Relaxed structures: C2/m MgMoO4(010) on C2/c BiVO4(11-1)

1 cell of MgMoO4(010) on 2 of BiVO4(11-1), with [001] along [112]; the film is strained by −2.8% and −2.9% in the plane and +3.3% along its normal. The learned potential PET-MAD placed the film on the substrate, for up to three pairs of terminations. DFT then relaxed up to 6 Å on each side of the interface, with the rest of the substrate held and the rest of the film rigid, and the same atoms of each slab alone.

The interface (16 Bi, 16 Mg, 16 Mo, 128 O and 16 V atoms), relaxed in r2SCAN+rVV10:
192
Lattice="-2.5597 6.3216 0 -7.6757 -6.3216 0 0 0 53.76" pbc="T T F"
O -6.826 -1.869 6.783
O -4.268 4.453 6.783
Bi -5.151 0.012 7.004
Bi -0.034 0.012 7.004
O -8.305 -4.153 7.186
O -5.747 2.168 7.186
O -8.403 1.114 7.64
O -3.285 1.114 7.64
V -7.784 -2.681 7.852
V -5.226 3.641 7.852
O -9.211 -1.641 8.138
O -4.093 -1.641 8.138
O -6.238 -0.081 8.854
O -1.121 -0.081 8.854
V -7.649 0.969 9.14
V -2.532 0.969 9.14
O -6.971 -2.909 9.396
O -4.413 3.413 9.396
O -6.981 2.368 9.91
O -1.863 2.368 9.91
Bi -5.156 -1.753 10.242
O -8.834 0.374 10.172
O -3.716 0.374 10.172
Bi -2.598 4.568 10.242
Bi -7.694 -4.308 11.475
Bi -5.136 2.014 11.475
O -6.428 -0.1 11.613
O -1.31 -0.1 11.613
O -8.396 -2.045 11.826
O -3.278 -2.045 11.826
O -5.837 -2.995 12.246
O -3.279 3.327 12.246
V -7.673 -0.691 12.624
V -2.555 -0.69 12.624
O -8.944 0.441 12.903
O -3.826 0.441 12.903
O -6.403 1.874 13.505
O -1.285 1.874 13.505
V -5.114 -3.316 13.784
V -2.556 3.005 13.784
O -6.95 -1.012 14.163
O -1.832 -1.012 14.163
O -4.391 -1.962 14.582
O -1.833 4.359 14.582
O -6.385 -3.871 14.809
O -3.827 2.45 14.809
Bi -7.673 -5.975 14.959
Bi -5.115 0.347 14.959
Bi -7.674 -2.288 16.124
Bi -5.116 4.034 16.124
O -6.404 1.93 16.274
O -1.286 1.93 16.274
O -8.398 0.021 16.5
O -3.28 0.021 16.5
O -5.839 -0.929 16.92
O -3.281 5.393 16.92
V -7.674 1.375 17.298
V -2.557 1.375 17.298
O -6.386 -3.815 17.578
O -3.828 2.506 17.578
O -8.962 -2.382 18.179
O -3.845 -2.382 18.179
V -5.116 -1.251 18.459
V -2.558 5.071 18.459
O -6.951 1.054 18.837
O -1.834 1.054 18.837
O -9.536 0.132 19.198
O -4.425 0.13 19.216
O -6.375 -1.82 19.473
O -3.814 4.504 19.493
Bi -7.663 -3.939 19.598
Bi -5.1 2.398 19.601
Bi -7.611 -0.191 20.814
Bi -2.535 -0.184 20.84
O -9.075 -2.29 20.893
O -3.954 -2.304 20.927
O -5.809 -4.295 21.15
O -3.265 2.048 21.164
O -0.71 0.974 21.636
O -5.825 0.968 21.677
V -5.158 -2.901 21.946
V -2.59 3.447 21.931
O -6.541 -1.837 22.204
O -3.98 4.523 22.287
O -8.749 -0.327 22.946
O -3.598 -0.286 22.96
V -7.568 -5.546 23.17
V -5.021 0.757 23.227
O -1.8 3.231 23.399
O -4.399 -3.039 23.466
O -6.951 -4.116 23.772
O -4.49 2.24 23.882
Bi -2.577 -1.977 24.096
Bi -7.678 -1.922 24.096
O -6.011 -0.026 24.289
O -0.896 0.125 24.361
O -9.501 -1.221 26.019
O -1.015 2.388 26.098
Mg -0.377 0.49 26.298
Mo -1.731 3.657 27.071
O -1.66 -0.246 27.621
O -3.314 3.181 27.68
O -6.953 -5.258 27.889
O -8.254 -2.311 28.34
O -3.85 0.737 29.129
Mo -2.485 -0.366 29.169
O -7.125 0.195 29.162
Mo -8.509 1.284 29.296
Mg -4.301 2.658 29.334
O -5.461 -3.305 29.378
O -2.996 -2.072 29.39
Mg -6.728 -1.727 29.465
O -2.881 3.43 30.503
O -1.52 0.033 30.568
O -5.293 -1.038 30.748
O -6.765 -5.381 30.799
O -5.653 2.001 30.752
Mg -4.219 -2.692 31.005
O -7.766 -2.479 30.962
Mo -5.51 0.471 31.683
Mo -1.634 3.614 31.706
Mg -0.417 0.451 32.252
O -5.253 -3.408 32.614
O -3.157 -1.958 32.559
O -9.626 -1.224 32.648
O -6.931 0.234 32.648
O -1.528 2.083 32.622
O -4.119 0.673 32.694
O -7.406 -2.297 34.049
O -6.939 -5.219 34.056
Mo -6.203 -3.553 34.059
Mo -2.288 -1.84 34.059
Mg -8.197 -0.508 34.057
O -1.545 -0.177 34.06
Mg -2.853 1.432 34.061
O -3.65 3.221 34.063
O -6.92 0.314 35.396
O -4.12 0.616 35.408
O -9.51 -1.188 35.506
O -1.54 2.114 35.509
O -5.336 -3.396 35.56
O -3.164 -1.995 35.555
Mg -0.405 0.464 35.77
Mo -5.524 0.463 36.412
Mo -1.688 3.624 36.461
Mg -4.246 -2.697 37.104
O -6.997 -5.153 37.316
O -1.484 -0.233 37.323
O -5.386 -1.047 37.366
O -5.671 1.974 37.364
O -7.965 -2.541 37.473
O -3.09 3.469 37.467
Mo -6.126 -5.001 38.815
O -5.383 -3.338 38.816
O -3.101 -2.059 38.812
Mg -6.691 -1.729 38.817
Mo -2.366 -0.393 38.815
O -7.488 0.06 38.819
O -3.568 0.863 38.805
Mg -4.359 2.653 38.813
O -7.958 -2.545 40.164
O -3.082 3.475 40.152
O -7.027 -5.164 40.286
O -5.378 -1.047 40.265
O -1.481 -0.226 40.295
O -5.672 1.973 40.262
Mg -4.243 -2.697 40.573
Mo -5.532 0.463 41.203
Mo -1.687 3.627 41.169
Mg -0.414 0.467 41.863
O -5.455 -3.166 42.137
O -3.016 -2.224 42.12
O -9.52 -1.168 42.097
O -1.552 2.099 42.097
O -6.946 0.312 42.193
O -4.136 0.613 42.221
O -6.873 -5.245 43.466
Mg -8.154 -0.496 43.52
O -1.628 -0.14 43.475
Mg -2.91 1.429 43.529
Mo -6.369 -3.527 43.577
Mo -4.688 4.461 43.576
O -7.737 -2.426 43.657
O -3.321 3.361 43.679
O -3.053 -2.043 45.046
O -6.895 0.004 45.009
O -4.159 0.935 45.03
O -5.476 -3.351 45.066
Mo -5.534 0.469 46.025
Mg -4.256 -2.692 46.41
O -5.043 -0.957 46.981
O -6.036 1.891 46.98

The strained slab of C2/m MgMoO4(010) alone (16 Mg, 16 Mo and 64 O atoms), relaxed in r2SCAN+rVV10:
96
Lattice="-2.5597 6.3216 0 -7.6757 -6.3216 0 0 0 34.56" pbc="T T F"
O -2.095 5.012 6.727
O -1.096 2.167 6.764
Mg -0.298 0.432 7.34
Mo -1.593 3.603 7.701
O -6.603 -5.229 8.532
O -7.92 -2.247 8.735
O -2.97 3.15 8.682
O -1.369 -0.174 8.849
O -3.871 0.702 9.826
Mo -2.528 -0.394 10.141
Mo -8.516 1.251 10.147
Mg -4.25 2.632 10.14
O -2.989 -2.131 10.153
Mg -6.683 -1.764 10.244
O -5.45 -3.365 10.333
O -7.142 0.161 10.283
O -7.071 -5.434 11.438
O -3.029 3.438 11.472
O -7.903 -2.5 11.596
O -5.213 -1.064 11.567
O -5.577 1.985 11.597
O -1.85 -0.034 11.707
Mg -4.178 -2.738 11.858
Mo -5.526 0.436 12.506
Mo -1.671 3.629 12.535
Mg -0.462 0.448 13.122
O -5.287 -3.443 13.428
O -3.194 -1.993 13.433
O -6.982 0.198 13.426
O -9.59 -1.19 13.468
O -1.502 2.126 13.484
O -4.191 0.642 13.587
O -6.942 -5.222 14.898
Mo -6.206 -3.556 14.9
O -7.408 -2.3 14.891
Mo -2.29 -1.843 14.901
Mg -8.2 -0.511 14.899
O -1.548 -0.18 14.902
Mg -2.856 1.429 14.903
O -3.653 3.218 14.905
O -6.923 0.311 16.237
O -4.123 0.612 16.25
O -9.512 -1.191 16.347
O -5.339 -3.399 16.401
O -3.167 -1.998 16.397
O -1.542 2.111 16.351
Mg -0.407 0.461 16.612
Mo -5.527 0.46 17.254
Mo -1.691 3.621 17.302
Mg -4.249 -2.7 17.946
O -6.999 -5.156 18.158
O -5.389 -1.05 18.207
O -1.486 -0.235 18.165
O -5.673 1.971 18.206
O -7.968 -2.544 18.314
O -3.093 3.466 18.308
O -3.57 0.86 19.647
Mo -6.128 -5.004 19.657
O -5.385 -3.341 19.658
O -3.104 -2.062 19.654
Mg -6.694 -1.732 19.659
Mo -2.368 -0.395 19.656
O -7.491 0.057 19.66
Mg -4.362 2.65 19.654
O -7.961 -2.548 21.005
O -3.085 3.472 20.993
O -7.029 -5.167 21.128
O -5.38 -1.05 21.106
O -1.484 -0.229 21.137
O -5.675 1.97 21.103
Mg -4.245 -2.7 21.414
Mo -5.535 0.46 22.045
Mo -1.69 3.624 22.011
Mg -0.417 0.464 22.704
O -9.523 -1.171 22.939
O -1.554 2.096 22.939
O -5.457 -3.169 22.978
O -3.019 -2.227 22.962
O -6.949 0.309 23.034
O -4.139 0.61 23.062
O -6.876 -5.248 24.308
O -1.631 -0.143 24.316
Mo -6.371 -3.53 24.419
Mg -8.157 -0.499 24.361
Mg -2.913 1.426 24.371
Mo -4.691 4.458 24.417
O -7.74 -2.429 24.498
O -3.324 3.358 24.52
O -5.478 -3.354 25.908
O -3.056 -2.046 25.887
O -6.897 0.001 25.851
O -4.162 0.932 25.872
Mo -5.537 0.466 26.866
Mg -4.259 -2.695 27.252
O -5.045 -0.96 27.823
O -6.039 1.889 27.822
